Relaxed point defects in Ga2S3 (P61)

Each is one defect in a periodic cell, named by the atoms that it adds and removes. Nearby atoms may have rearranged, and its site needn't be the most stable one. Unless it was free, the lattice is the bulk crystal's, which may come from another functional.

One S vacancy (Ga36S53), relaxed in r2SCAN:
89
Lattice="9.7198 5.6117 0 0 11.2234 0 0 0 18.1397" pbc="T T T"
S 1.113 1.697 0.581
S 4.155 3.745 0.591
S 0.986 5.589 0.677
S 1.004 9.282 0.652
S 7.482 9.394 0.701
S 4.265 11.241 0.675
S 7.475 5.574 0.763
S 4.279 7.538 0.849
S 7.455 13.186 0.821
Ga 8.729 7.465 1.098
Ga 4.2 3.55 2.891
Ga 1.039 9.132 2.941
Ga 1.069 5.626 2.985
Ga 7.36 9.352 2.999
Ga 4.265 11.277 2.981
Ga 7.416 5.452 3.054
S 8.531 7.436 3.479
S 2.036 3.663 3.707
S 5.228 5.516 3.691
S 2.045 11.113 3.661
S 8.55 11.183 3.707
S 5.244 9.307 3.763
S 5.227 13.065 3.832
S 8.583 14.849 3.768
S 2.031 7.397 3.865
Ga 2.132 3.789 6.035
Ga 5.473 5.514 6.01
Ga 2.261 11.121 5.973
Ga 8.757 11.165 6.016
Ga 5.347 9.425 6.097
Ga 8.609 15.009 6.089
S 1.113 1.8 6.676
S 7.565 5.642 6.686
S 4.342 7.422 6.725
S 7.568 9.306 6.713
S 7.573 13.035 6.742
S 4.333 3.676 6.768
S 1.094 9.284 6.75
S 1.061 5.521 6.878
S 4.277 11.183 6.854
Ga 1.249 1.922 8.994
Ga 4.482 7.539 9.045
Ga 4.276 3.761 9.109
Ga 1.045 9.352 9.086
Ga 7.522 9.359 9.058
Ga 7.706 13.152 9.061
S 8.741 7.486 9.648
S 2.265 7.483 9.742
S 5.487 13.108 9.748
S 5.5 5.602 9.764
S 2.246 11.202 9.75
S 8.706 11.206 9.785
S 8.691 14.961 9.831
S 2.217 3.69 9.881
S 5.47 9.335 9.854
Ga 8.732 7.63 11.953
Ga 5.501 5.59 12.128
Ga 2.224 7.636 12.064
Ga 2.159 11.197 12.083
Ga 8.632 11.183 12.126
Ga 5.428 13.288 12.066
S 1.157 5.68 12.738
S 7.735 5.691 12.692
S 4.395 11.32 12.744
S 1.158 1.909 12.77
S 4.426 7.529 12.786
S 7.62 13.151 12.788
S 4.428 3.835 12.915
S 7.715 9.342 12.924
S 1.19 9.386 12.892
Ga 0.944 5.635 15.045
Ga 8.017 6.094 15.026
Ga 4.136 11.396 15.047
Ga 0.653 1.533 15.07
Ga 4.53 7.442 15.101
Ga 7.599 13.12 15.119
S 1.837 3.613 15.714
S 2.302 7.369 15.816
S 5.355 9.516 15.772
S 5.368 13.231 15.786
S 8.682 15.055 15.772
S 5.946 5.973 15.931
S 2.133 11.267 15.894
S 8.636 11.339 15.919
Ga 1.917 3.627 17.999
Ga 5.253 9.281 18.048
Ga 8.513 14.888 18.028
Ga 2.252 7.422 18.116
Ga 5.434 13.118 18.084

One S vacancy (Ga36S53, charge -4), loosely relaxed in r2SCAN:
89
Lattice="9.7198 5.6117 0 0 11.2234 0 0 0 18.1397" pbc="T T T"
S 4.213 3.713 0.64
S 0.965 9.313 0.643
S 7.461 9.296 0.637
S 1.033 5.626 0.7
S 7.508 5.593 0.721
S 4.275 11.221 0.688
S 4.223 7.558 0.835
S 1 1.944 0.855
S 7.46 13.151 0.858
Ga 4.296 3.565 2.961
Ga 1.118 5.618 3.036
Ga 7.594 5.614 3.047
Ga 1.08 9.167 2.962
Ga 7.538 9.18 2.971
Ga 4.351 11.223 3.019
S 2.125 11.115 3.62
S 8.598 11.146 3.623
S 2.152 3.699 3.726
S 5.369 5.504 3.685
S 5.356 9.277 3.688
S 2.114 7.426 3.808
S 8.597 7.424 3.778
S 5.337 13.037 3.799
S 8.639 14.915 3.774
Ga 5.504 5.522 6.039
Ga 8.713 11.104 5.991
Ga 2.284 11.234 5.98
Ga 2.114 3.731 6.13
Ga 5.422 9.42 6.067
Ga 8.668 15.036 6.138
S 1.104 1.799 6.604
S 1.075 5.594 6.718
S 4.36 7.422 6.699
S 7.571 9.31 6.65
S 4.344 11.215 6.745
S 4.341 3.697 6.785
S 7.569 5.609 6.809
S 1.155 9.35 6.773
S 7.652 13.057 6.757
Ga 4.391 7.589 9.072
Ga 7.787 13.161 9.116
Ga 4.141 3.768 9.156
Ga 1.122 9.423 9.153
Ga 0.492 1.882 9.268
Ga 7.611 8.785 9.306
S 2.154 7.41 9.731
S 5.313 9.411 9.728
S 2.092 3.712 9.79
S 5.445 5.632 9.78
S 2.353 11.193 9.768
S 8.631 11.191 9.809
S 5.519 13.178 9.757
S 8.721 15.049 9.816
Ga 8.605 7.707 11.557
Ga 2.198 7.664 12.026
Ga 2.187 11.208 12.019
Ga 5.43 13.272 12.05
Ga 5.434 5.549 12.102
Ga 8.588 11.164 12.064
S 1.19 1.872 12.818
S 1.149 5.734 12.754
S 7.592 5.699 12.797
S 4.399 7.527 12.78
S 4.457 11.274 12.755
S 7.628 13.179 12.807
S 4.364 3.783 12.901
S 1.257 9.415 12.958
S 7.943 9.4 13.137
Ga 1.145 1.745 15.029
Ga 0.935 5.689 15.018
Ga 7.359 5.68 15.027
Ga 4.198 11.309 15.021
Ga 4.336 7.427 15.071
Ga 7.597 13.045 15.088
S 2.086 3.805 15.778
S 2.141 7.544 15.798
S 8.66 7.461 15.83
S 5.371 9.414 15.757
S 5.399 13.149 15.815
S 8.571 15.039 15.792
S 5.386 5.746 16.03
S 2.248 11.33 16.041
S 8.699 11.396 16.041
Ga 5.254 9.273 18.049
Ga 1.988 3.674 18.054
Ga 8.702 7.431 18.112
Ga 2.206 7.464 18.094
Ga 5.442 13.076 18.118
Ga 8.475 14.869 18.069

One S vacancy (Ga36S53, charge -3, atomic moments summing to 0.7 μB), relaxed in r2SCAN:
89
Lattice="9.7198 5.6117 0 0 11.2234 0 0 0 18.1397" pbc="T T T"
S 4.204 3.719 0.626
S 0.963 9.321 0.648
S 7.454 9.314 0.639
S 1.027 5.629 0.692
S 7.496 5.605 0.716
S 4.248 11.235 0.678
S 1 1.941 0.847
S 4.223 7.566 0.838
S 7.435 13.178 0.861
Ga 4.307 3.546 2.941
Ga 1.117 5.614 3.019
Ga 7.596 5.602 3.04
Ga 1.073 9.154 2.964
Ga 7.535 9.157 2.967
Ga 4.354 11.203 3.003
S 2.134 11.093 3.645
S 8.605 11.116 3.628
S 2.152 3.682 3.697
S 5.372 5.483 3.69
S 5.362 9.269 3.707
S 2.105 7.413 3.817
S 8.601 7.407 3.778
S 5.312 13.015 3.821
S 8.626 14.888 3.759
Ga 5.531 5.494 6.033
Ga 8.75 11.033 5.981
Ga 2.328 11.144 5.988
Ga 2.158 3.727 6.06
Ga 5.475 9.379 6.08
Ga 8.657 14.973 6.113
S 1.153 1.769 6.564
S 4.381 7.385 6.7
S 7.617 9.252 6.686
S 7.66 12.977 6.744
S 4.37 3.645 6.751
S 1.096 5.528 6.765
S 7.588 5.544 6.827
S 1.144 9.29 6.759
S 4.346 11.112 6.851
Ga 0.661 2.03 9.009
Ga 4.523 7.549 9.047
Ga 4.212 3.696 9.099
Ga 1.083 9.385 9.112
Ga 7.779 13.041 9.083
Ga 7.96 8.685 9.415
S 2.272 7.476 9.73
S 2.168 11.268 9.728
S 5.517 13.078 9.743
S 2.17 3.655 9.816
S 5.483 5.555 9.767
S 5.662 9.224 9.786
S 8.712 14.91 9.84
S 8.705 11.107 9.86
Ga 8.394 7.919 11.833
Ga 2.201 7.711 12.024
Ga 2.071 11.273 11.996
Ga 5.409 13.284 12.031
Ga 5.394 5.566 12.084
Ga 8.582 11.236 12.112
S 4.345 11.331 12.72
S 1.019 1.93 12.767
S 1.136 5.781 12.762
S 7.562 5.793 12.782
S 4.39 7.555 12.776
S 7.602 13.24 12.803
S 4.361 3.796 12.903
S 1.21 9.45 12.932
S 7.856 9.577 13.335
Ga 1.07 1.825 15.01
Ga 0.913 5.745 15.031
Ga 7.358 5.734 15.036
Ga 4.146 11.34 15.004
Ga 4.327 7.453 15.074
Ga 7.565 13.088 15.086
S 2.058 3.844 15.756
S 8.609 7.524 15.844
S 2.138 7.581 15.8
S 5.325 9.454 15.757
S 5.364 13.17 15.797
S 8.55 15.084 15.78
S 5.37 5.751 15.999
S 2.175 11.387 15.981
S 8.702 11.495 16.093
Ga 1.977 3.675 18.043
Ga 8.692 7.447 18.13
Ga 2.205 7.474 18.099
Ga 5.241 9.29 18.054
Ga 5.428 13.083 18.099
Ga 8.467 14.885 18.065

Zn in place of one Ga atom (Ga35S54Zn, charge -1), relaxed in r2SCAN:
90
Lattice="9.7198 5.6117 0 0 11.2234 0 0 0 18.1397" pbc="T T T"
S 4.212 3.725 0.657
S 1.014 5.628 0.709
S 7.494 5.617 0.709
S 0.974 9.336 0.662
S 7.458 9.326 0.655
S 4.252 11.235 0.709
S 4.234 7.549 0.849
S 0.992 1.939 0.854
S 7.468 13.154 0.85
Ga 4.3 3.55 2.962
Ga 1.109 5.623 3.026
Ga 7.589 5.622 3.024
Ga 1.066 9.161 2.966
Ga 7.543 9.154 2.959
Ga 4.348 11.24 3.027
S 2.124 3.674 3.732
S 5.357 5.502 3.685
S 5.366 9.292 3.732
S 2.116 11.118 3.683
S 8.595 11.113 3.676
S 8.608 14.898 3.738
S 2.076 7.42 3.855
S 8.554 7.417 3.858
S 5.313 13.037 3.858
Ga 5.544 5.493 6.001
Ga 2.309 11.12 5.997
Ga 8.777 11.115 5.991
Ga 2.156 3.777 6.056
Ga 5.405 9.39 6.058
Ga 8.642 14.996 6.06
S 1.146 1.786 6.687
S 4.388 7.392 6.71
S 7.599 9.286 6.744
S 7.618 13.009 6.706
S 4.355 3.662 6.758
S 1.122 9.285 6.76
S 1.084 5.529 6.852
S 7.566 5.516 6.863
S 4.33 11.135 6.863
Ga 1.188 1.931 9.018
Ga 4.492 7.538 9.031
Ga 7.729 13.137 9.026
Ga 4.276 3.737 9.09
Ga 7.555 9.321 9.093
Ga 1.049 9.371 9.093
S 2.265 7.496 9.737
S 8.73 7.467 9.7
S 5.505 13.094 9.737
S 5.471 5.587 9.784
S 2.234 11.224 9.78
S 8.716 11.206 9.782
S 2.216 3.696 9.855
S 5.479 9.318 9.857
S 8.711 14.918 9.877
Zn 8.642 7.685 12.041
Ga 5.416 5.548 12.129
Ga 2.194 7.664 12.051
Ga 2.139 11.234 12.116
Ga 8.575 11.174 12.123
Ga 5.422 13.265 12.057
S 4.395 11.285 12.744
S 1.143 1.931 12.809
S 1.12 5.718 12.752
S 7.6 5.66 12.773
S 4.375 7.515 12.8
S 7.611 13.186 12.794
S 4.34 3.773 12.879
S 1.178 9.411 12.917
S 7.599 9.44 12.947
Ga 0.945 5.714 15.05
Ga 7.403 5.71 15.03
Ga 4.192 11.316 15.043
Ga 1.114 1.81 15.072
Ga 4.346 7.429 15.108
Ga 7.578 13.053 15.101
S 2.106 3.825 15.779
S 8.63 7.531 15.817
S 2.146 7.551 15.821
S 5.357 9.427 15.778
S 5.377 13.16 15.819
S 8.578 15.045 15.784
S 5.408 5.708 15.976
S 2.2 11.335 15.977
S 8.666 11.349 15.974
Ga 1.989 3.675 18.072
Ga 2.206 7.475 18.133
Ga 8.692 7.46 18.116
Ga 5.237 9.287 18.076
Ga 5.442 13.085 18.13
Ga 8.471 14.889 18.076

Zn in place of one Ga atom (Ga35S54Zn, charge +1), loosely relaxed in r2SCAN:
90
Lattice="9.7198 5.6117 0 0 11.2234 0 0 0 18.1397" pbc="T T T"
Ga 2.147 7.427 0.003
Ga 8.387 14.847 0.022
S 3.973 3.558 0.658
S 0.902 5.545 0.696
S 0.906 9.283 0.694
S 7.302 9.471 0.722
S 4.081 11.217 0.694
S 7.19 5.406 0.785
S 4.177 7.491 0.848
S 7.416 13.027 0.806
Zn 8.289 7.411 1.02
Ga 4.174 3.505 2.981
Ga 1.026 5.593 3.037
Ga 1.006 9.119 2.989
Ga 7.346 9.313 3.002
Ga 4.247 11.232 3.011
Ga 7.396 5.437 3.064
S 8.559 7.401 3.387
S 2.003 3.626 3.743
S 5.2 5.489 3.722
S 2.02 11.108 3.676
S 8.518 11.162 3.735
S 2.032 7.371 3.849
S 5.227 9.266 3.79
S 5.246 13.013 3.841
S 8.55 14.819 3.786
Ga 5.465 5.507 6.03
Ga 2.255 11.13 5.994
Ga 8.744 11.15 6.037
Ga 2.103 3.782 6.082
Ga 5.335 9.42 6.112
Ga 8.592 15.012 6.098
S 1.081 1.793 6.704
S 7.552 5.634 6.726
S 7.561 9.287 6.742
S 4.323 3.664 6.779
S 4.337 7.415 6.752
S 1.086 9.284 6.752
S 7.572 13.033 6.764
S 1.051 5.54 6.887
S 4.274 11.184 6.872
Ga 1.266 1.929 9.011
Ga 4.296 3.763 9.112
Ga 4.509 7.544 9.055
Ga 7.533 9.348 9.074
Ga 1.068 9.363 9.076
Ga 7.745 13.162 9.064
S 2.288 7.494 9.745
S 8.758 7.48 9.728
S 2.296 11.208 9.726
S 5.522 13.117 9.745
S 5.53 5.605 9.798
S 8.722 11.197 9.804
S 2.226 3.727 9.854
S 5.5 9.316 9.909
S 8.736 14.951 9.884
Ga 2.251 7.693 12.04
Ga 8.765 7.679 12.021
Ga 2.273 11.183 12.042
Ga 5.51 13.298 12.043
Ga 5.493 5.619 12.133
Ga 8.671 11.208 12.125
S 1.29 1.973 12.623
S 1.2 5.735 12.722
S 4.517 11.299 12.69
S 4.437 7.552 12.825
S 7.685 13.179 12.819
S 4.508 3.821 12.937
S 7.744 5.755 12.856
S 1.243 9.442 12.911
S 7.818 9.381 13.046
Ga 1.41 1.936 14.877
Ga 1.002 5.791 15.007
Ga 4.352 11.314 14.991
Ga 4.41 7.468 15.14
Ga 7.64 13.102 15.142
Ga 7.609 5.768 15.174
S 2.313 3.955 15.649
S 2.194 7.594 15.827
S 5.425 9.438 15.82
S 2.306 11.359 15.767
S 5.427 13.187 15.814
S 8.727 11.354 15.936
S 8.692 15.068 15.864
S 5.589 5.814 16.022
S 9.081 7.702 16.016
S 0.426 1.746 17.798
Ga 1.854 3.686 17.868
Ga 5.14 9.285 18.126
Ga 5.373 13.007 18.133

Zn in place of one Ga atom (Ga35S54Zn, atomic moments summing to 0.7 μB), loosely relaxed in r2SCAN:
90
Lattice="9.7198 5.6117 0 0 11.2234 0 0 0 18.1397" pbc="T T T"
Ga 2.2 7.463 0.012
S 4.236 3.713 0.667
S 1.004 5.608 0.693
S 7.485 5.597 0.718
S 0.98 9.332 0.669
S 7.458 9.312 0.657
S 4.247 11.221 0.72
S 7.522 13.055 0.745
S 1.002 1.911 0.842
S 4.242 7.517 0.831
Ga 4.301 3.561 2.98
Ga 1.091 5.628 3.022
Ga 7.582 5.622 3.039
Ga 1.072 9.162 2.978
Ga 7.541 9.155 2.967
Ga 4.35 11.245 3.039
S 2.119 3.68 3.728
S 5.35 5.52 3.703
S 5.363 9.291 3.745
S 2.123 11.118 3.707
S 8.582 11.124 3.676
S 8.608 14.895 3.732
S 2.084 7.412 3.85
S 8.562 7.418 3.855
S 5.326 13.042 3.857
Ga 2.153 3.789 6.05
Ga 5.549 5.516 6.017
Ga 2.319 11.123 6.021
Ga 8.785 11.134 5.988
Ga 5.412 9.401 6.06
Ga 8.64 15.015 6.051
S 1.152 1.794 6.7
S 7.613 9.291 6.74
S 7.616 13.026 6.702
S 4.353 3.682 6.757
S 4.409 7.42 6.759
S 1.12 9.285 6.76
S 1.084 5.536 6.865
S 7.572 5.528 6.88
S 4.331 11.114 6.928
Ga 1.219 1.951 9.019
Ga 7.707 13.183 9.012
Ga 4.271 3.775 9.079
Ga 4.539 7.566 9.075
Ga 1.045 9.388 9.081
Ga 7.617 9.357 9.06
S 2.305 7.536 9.74
S 8.756 7.505 9.719
S 5.485 13.118 9.725
S 5.496 5.604 9.801
S 2.232 11.234 9.792
S 8.739 11.256 9.77
S 2.225 3.718 9.879
S 8.721 14.926 9.9
S 5.581 9.333 9.964
Ga 2.193 7.691 12.045
Ga 5.381 13.286 12.039
Ga 5.406 5.553 12.136
Zn 8.67 7.682 12.056
Ga 2.098 11.243 12.115
Ga 8.609 11.31 12.086
S 1.128 5.715 12.73
S 4.356 11.311 12.745
S 1.136 1.961 12.837
S 7.594 5.693 12.782
S 4.357 7.51 12.83
S 7.526 9.512 12.831
S 7.576 13.25 12.783
S 4.33 3.79 12.902
S 1.16 9.417 12.934
Ga 0.964 5.669 15.038
Ga 7.394 5.667 15.042
Ga 4.167 11.297 15.048
Ga 1.098 1.779 15.103
Ga 4.315 7.396 15.139
Ga 7.55 13.049 15.093
S 8.551 11.134 15.671
S 2.105 3.79 15.785
S 2.092 7.521 15.828
S 8.612 7.495 15.822
S 5.322 9.4 15.783
S 5.36 13.134 15.814
S 8.591 14.998 15.789
S 5.394 5.67 15.981
S 2.178 11.295 15.984
Ga 2.009 3.655 18.088
Ga 8.687 7.446 18.134
Ga 5.234 9.276 18.09
Ga 5.445 13.063 18.136
Ga 8.478 14.877 18.096

Cu in place of one Ga atom (CuGa35S54, charge -2), relaxed in r2SCAN:
90
Lattice="9.7198 5.6117 0 0 11.2234 0 0 0 18.1397" pbc="T T T"
S 4.206 3.737 0.634
S 0.973 9.337 0.645
S 7.456 9.324 0.643
S 1.021 5.642 0.699
S 7.499 5.63 0.703
S 4.261 11.252 0.694
S 0.972 1.972 0.866
S 4.221 7.571 0.856
S 7.453 13.181 0.858
Ga 4.306 3.562 2.936
Ga 1.071 9.165 2.946
Ga 7.55 9.164 2.944
Ga 1.117 5.631 3.011
Ga 7.599 5.628 3.011
Ga 4.355 11.248 3.009
S 2.14 3.69 3.724
S 5.366 5.506 3.675
S 5.376 9.306 3.725
S 2.124 11.118 3.667
S 8.602 11.123 3.658
S 8.621 14.909 3.737
S 2.078 7.429 3.848
S 5.312 13.049 3.844
S 8.553 7.426 3.851
Ga 5.549 5.51 5.997
Ga 2.311 11.135 5.988
Ga 8.778 11.117 5.98
Ga 2.164 3.78 6.056
Ga 5.42 9.398 6.06
Ga 8.652 15.007 6.067
S 1.151 1.796 6.672
S 4.395 7.404 6.708
S 7.606 9.303 6.741
S 7.633 13.017 6.702
S 4.364 3.681 6.756
S 1.093 5.548 6.822
S 7.576 5.534 6.85
S 1.13 9.304 6.765
S 4.339 11.153 6.835
Ga 1.135 1.947 9.028
Ga 4.5 7.544 9.046
Ga 7.735 13.126 9.035
Ga 4.272 3.75 9.103
Ga 7.578 9.28 9.127
Ga 1.056 9.396 9.112
S 8.713 7.44 9.713
S 2.268 7.512 9.733
S 5.505 13.103 9.735
S 2.197 3.722 9.819
S 5.472 5.595 9.789
S 5.473 9.349 9.822
S 8.713 11.199 9.783
S 2.232 11.254 9.771
S 8.703 14.929 9.858
Cu 8.626 7.675 11.967
Ga 2.197 7.675 12.058
Ga 8.532 11.135 12.135
Ga 2.133 11.287 12.125
Ga 5.427 13.269 12.068
Ga 5.442 5.534 12.156
S 1.11 5.74 12.746
S 7.603 5.702 12.75
S 4.414 11.28 12.74
S 1.076 1.932 12.774
S 4.297 3.768 12.843
S 4.38 7.518 12.792
S 7.618 13.21 12.785
S 1.184 9.434 12.897
S 7.638 9.402 12.969
Ga 1.119 1.811 15.003
Ga 0.943 5.717 15.031
Ga 7.395 5.727 14.978
Ga 4.197 11.328 15.028
Ga 4.355 7.445 15.091
Ga 7.602 13.073 15.08
S 2.103 3.833 15.766
S 8.638 7.539 15.794
S 2.152 7.568 15.798
S 5.367 9.444 15.775
S 5.393 13.175 15.795
S 8.579 15.07 15.781
S 5.417 5.736 15.981
S 2.216 11.372 15.987
S 8.687 11.395 16.006
Ga 1.978 3.681 18.045
Ga 2.211 7.481 18.097
Ga 8.696 7.462 18.071
Ga 5.237 9.292 18.063
Ga 5.443 13.103 18.098
Ga 8.467 14.898 18.06

Cu in place of one Ga atom (CuGa35S54), loosely relaxed in r2SCAN:
90
Lattice="9.7198 5.6117 0 0 11.2234 0 0 0 18.1397" pbc="T T T"
Ga 2.186 7.408 0.004
Ga 8.706 7.371 0.01
S 7.461 9.248 0.646
S 0.977 9.287 0.647
S 7.574 12.91 0.599
S 4.247 3.666 0.651
S 7.488 5.522 0.713
S 0.989 5.556 0.677
S 4.248 11.171 0.71
S 4.233 7.458 0.802
S 1.018 1.87 0.863
Ga 4.299 3.553 2.978
Ga 1.078 5.612 3.024
Ga 7.578 5.609 3.037
Ga 7.529 9.145 2.967
Ga 1.07 9.162 2.972
Ga 4.344 11.237 3.038
S 2.12 3.674 3.738
S 5.345 5.519 3.681
S 5.353 9.286 3.738
S 2.11 11.129 3.69
S 8.571 11.116 3.67
S 8.604 14.884 3.721
S 2.091 7.403 3.812
S 8.568 7.408 3.833
S 5.377 13.036 3.784
Ga 5.533 5.546 6.001
Ga 8.761 11.147 5.995
Ga 2.272 11.171 6.02
Ga 8.631 15.041 6.044
Ga 2.129 3.809 6.073
Ga 5.376 9.434 6.064
S 1.1 1.838 6.737
S 4.34 3.711 6.744
S 4.373 7.442 6.724
S 7.602 13.058 6.692
S 1.072 5.586 6.839
S 1.108 9.316 6.755
S 7.579 9.319 6.757
S 4.311 11.198 6.848
S 7.564 5.567 6.851
Ga 4.504 7.605 9.042
Ga 7.693 13.25 9
Ga 1.127 2.032 9.084
Ga 4.253 3.823 9.067
Ga 7.527 9.362 9.097
Ga 1.027 9.454 9.08
S 2.275 7.591 9.731
S 5.467 13.161 9.696
S 5.494 5.652 9.767
S 2.201 11.307 9.781
S 8.678 11.301 9.761
S 2.217 3.789 9.876
S 5.465 9.401 9.889
S 8.69 15.007 9.877
S 8.733 7.686 9.969
Ga 2.276 7.786 12.029
Ga 8.716 11.497 12.024
Ga 5.36 13.319 12
Ga 5.486 5.62 12.102
Ga 2.107 11.294 12.101
Cu 8.767 7.921 12.273
S 1.242 5.764 12.618
S 4.399 11.315 12.718
S 7.59 13.388 12.714
S 7.619 5.948 12.8
S 4.427 7.587 12.808
S 1.219 1.998 12.874
S 4.404 3.859 12.899
S 1.186 9.46 12.932
S 7.911 9.837 13.359
Ga 1.106 5.549 14.894
Ga 7.363 5.635 15.003
Ga 4.16 11.23 15.011
Ga 7.464 13.05 14.973
Ga 1.131 1.673 15.085
Ga 4.309 7.345 15.097
S 8.49 10.869 15.175
S 2.129 3.707 15.788
S 2.049 7.436 15.8
S 5.309 9.339 15.775
S 5.339 13.068 15.79
S 8.571 14.913 15.754
S 8.657 7.386 15.859
S 5.38 5.637 15.986
S 2.209 11.22 16.017
Ga 2.014 3.611 18.094
Ga 5.235 9.223 18.087
Ga 5.447 13.005 18.131
Ga 8.48 14.809 18.076

Cu in place of one Ga atom (CuGa35S54, charge +2), loosely relaxed in r2SCAN:
90
Lattice="9.7198 5.6117 0 0 11.2234 0 0 0 18.1397" pbc="T T T"
Ga 2.216 7.402 0.029
Ga 5.272 9.236 0.006
S 3.941 3.51 0.66
S 0.934 5.541 0.705
S 0.963 9.254 0.7
S 4.159 11.151 0.687
S 7.405 5.445 0.78
S 4.281 7.424 0.814
S 7.45 9.511 0.772
S 7.421 13.032 0.826
Cu 8.377 7.46 1.072
Ga 4.125 3.483 2.99
Ga 1.003 9.113 3.002
Ga 7.329 9.348 3.042
Ga 4.224 11.214 3.02
Ga 7.343 5.382 3.061
Ga 1.028 5.582 3.051
S 8.444 7.378 3.358
S 5.154 5.471 3.704
S 1.997 11.119 3.67
S 1.965 3.601 3.763
S 2.05 7.364 3.846
S 5.204 9.254 3.794
S 8.525 11.177 3.764
S 5.244 13.002 3.812
S 8.542 14.795 3.791
Ga 5.441 5.516 6.024
Ga 2.226 11.134 5.992
Ga 2.092 3.781 6.099
Ga 5.315 9.42 6.122
Ga 8.739 11.166 6.066
Ga 8.587 15.013 6.102
S 1.053 1.797 6.703
S 7.545 5.652 6.689
S 7.547 9.305 6.747
S 4.319 3.664 6.777
S 4.308 7.42 6.759
S 1.081 9.278 6.756
S 4.258 11.206 6.843
S 7.56 13.048 6.784
S 1.06 5.561 6.899
Ga 1.244 1.936 9.009
Ga 4.292 3.763 9.114
Ga 4.496 7.545 9.062
Ga 1.065 9.37 9.077
Ga 7.514 9.361 9.077
Ga 7.736 13.171 9.083
S 8.733 7.48 9.712
S 2.297 11.22 9.717
S 2.2 3.761 9.815
S 5.525 5.607 9.794
S 2.277 7.506 9.763
S 8.717 11.202 9.806
S 5.509 13.115 9.759
S 5.476 9.332 9.904
S 8.739 14.959 9.909
Ga 8.753 7.679 11.999
Ga 2.28 11.211 12.026
Ga 5.489 5.613 12.125
Ga 2.266 7.713 12.057
Ga 8.672 11.212 12.123
Ga 5.497 13.299 12.057
S 1.294 2.004 12.575
S 1.201 5.763 12.728
S 4.503 11.3 12.722
S 7.743 5.748 12.837
S 4.449 7.552 12.843
S 7.676 13.179 12.82
S 4.492 3.825 12.942
S 1.266 9.479 12.95
S 7.833 9.381 13.052
Ga 1.398 1.983 14.821
Ga 1.005 5.813 15.01
Ga 4.33 11.297 15.028
Ga 7.632 13.083 15.132
Ga 7.622 5.755 15.152
Ga 4.426 7.449 15.16
S 2.312 3.961 15.635
S 2.219 7.593 15.847
S 5.446 9.428 15.828
S 2.234 11.38 15.775
S 5.412 13.172 15.822
S 8.703 15.044 15.84
S 9.027 7.724 15.886
S 5.609 5.784 16.04
S 8.738 11.364 15.962
S 0.285 1.772 17.702
Ga 1.822 3.666 17.841
Ga 5.376 12.998 18.138
Ga 8.46 14.804 18.134

Cu in place of one Ga atom (CuGa35S54, charge -4), loosely relaxed in r2SCAN:
90
Lattice="9.7198 5.6117 0 0 11.2234 0 0 0 18.1397" pbc="T T T"
Ga 2.194 7.49 0.015
Ga 5.3 9.32 0.004
Ga 5.433 13.064 0.026
Ga 8.39 14.933 0.01
S 4.278 3.76 0.618
S 7.467 9.298 0.618
S 1.042 5.61 0.659
S 7.499 5.634 0.72
S 0.944 9.326 0.679
S 4.17 11.242 0.689
S 4.238 7.544 0.811
S 7.504 13.052 0.771
S 1.012 1.927 0.881
Ga 7.512 9.127 2.85
Ga 4.283 3.568 2.919
Ga 1.047 5.604 2.96
Ga 7.562 5.615 2.965
Ga 1.015 9.136 2.975
Ga 4.292 11.225 3
S 2.073 3.641 3.636
S 8.559 11.097 3.634
S 5.32 5.493 3.688
S 5.339 9.305 3.707
S 2.064 11.09 3.703
S 2.027 7.379 3.85
S 5.277 13.026 3.795
S 8.574 14.888 3.765
S 8.409 7.419 3.929
Ga 2.213 3.718 5.925
Ga 5.459 5.392 6.009
Ga 5.374 9.33 6.037
Ga 2.283 11.091 6.016
Ga 8.812 11.083 5.955
Ga 8.604 14.97 6.089
S 1.116 1.769 6.687
S 4.327 3.556 6.695
S 7.657 12.968 6.74
S 4.393 7.366 6.813
S 1.099 9.255 6.779
S 7.587 9.29 6.753
S 4.323 11.12 6.822
S 1.138 5.429 6.884
S 7.505 5.48 6.865
Ga 3.217 5.011 8.564
Ga 1.246 1.975 9.008
Ga 4.636 7.593 9.128
Ga 1.028 9.349 9.111
Ga 7.571 9.398 9.08
Ga 7.665 13.109 9.089
S 8.716 7.475 9.709
S 5.528 13.126 9.692
S 5.488 5.648 9.84
S 2.344 7.58 9.81
S 5.509 9.485 9.842
S 2.206 11.203 9.751
S 8.853 11.201 9.756
S 8.712 14.896 9.896
S 2.402 3.437 10.084
Ga 5.465 13.328 11.892
Ga 8.696 7.651 12.027
Ga 5.426 5.609 12.075
Ga 2.218 7.726 12.101
Ga 2.169 11.229 12.063
Ga 8.682 11.213 12.066
S 4.38 11.365 12.736
S 1.151 1.938 12.788
S 1.187 5.74 12.769
S 7.664 5.719 12.765
S 4.397 7.563 12.848
S 7.636 13.13 12.798
S 7.693 9.422 12.878
S 4.581 3.797 13.02
S 1.176 9.464 12.956
Ga 4.174 11.339 15.035
Ga 1.02 1.82 15.117
Ga 0.975 5.693 15.082
Ga 7.498 5.791 15.08
Ga 7.589 13.056 15.108
Ga 4.364 7.463 15.163
S 2.118 3.8 15.766
S 2.144 7.553 15.829
S 8.622 7.574 15.832
S 5.34 9.464 15.797
S 5.388 13.142 15.833
S 8.559 15.041 15.821
S 5.444 5.714 15.924
S 2.175 11.341 15.941
S 8.66 11.301 15.915
Ga 2.004 3.567 18.1
Cu 8.717 7.438 18.087
